Trigonal Ti3Co8Al from first principles

Ti3Co8Al was modelled from Ti3Mn8Al (P3m1; itself a constructed crystal) by replacing Mn by Co.

How was it computed?
r2SCAN: meta-GGA DFT (VASP), gave the structure
PBEsol: plane-wave DFT (VASP), relaxed for itself
MACE-MPA-0: machine-learned potential, relaxed for itself

Computing times, on virtual CPUs of a shared Intel Xeon server
Method | k-points | One run
r2SCAN (VASP) | 9×9×5 | not given
r2SCAN (GPAW) | 9×9×5 | 17 min on 8 CPUs
PBEsol (VASP) | 9×9×5 | not given
MACE-MPA-0 | n/a | under 1 s on 1 CPU
One run is the wall time to compute the 12-atom cell from scratch, at fixed geometry with those k-points, plus any analysis of its bands, orbitals and charges, which differs between methods.

r2SCAN tends to overstate a metal's moments. The density of states is a broadened average over interpolated bands, and can be 20% or more from the value at the Fermi level itself. The spins were started parallel, and another order may lie lower.

Where are the atoms?
The crystal is trigonal, P3m1 (No. 156), with a = 4.707 Å, c = 7.701 Å. Its sites are Al 1b (1/3, 2/3, 0.884); Ti 1a (0, 0, 0.998), 1a (0, 0, 0.377), 1b (1/3, 2/3, 0.513); Co 1c (2/3, 1/3, 0.432), 1c (2/3, 1/3, 0.938), 3d (0.0081, 0.5041, 0.189), 3d (0.3269, 0.1635, 0.688).

What does the calculation predict?
Property | Method and value
Formation energy (eV/atom) | PBEsol gives −0.356, MACE-MPA-0 gives −0.309
Spin moment per atom (μB) | PBEsol gives 0.28
Volume per atom (Å³) | PBEsol gives 11.63, MACE-MPA-0 gives 12.32
Bulk modulus (GPa) | MACE-MPA-0 gives 182
Density of states within 0.4 eV of E_F (states/eV per atom) | PBEsol gives 1.27

What is known of its stability?
At 0 K, MACE-MPA-0 finds no imaginary vibration in a supercell of 48 atoms.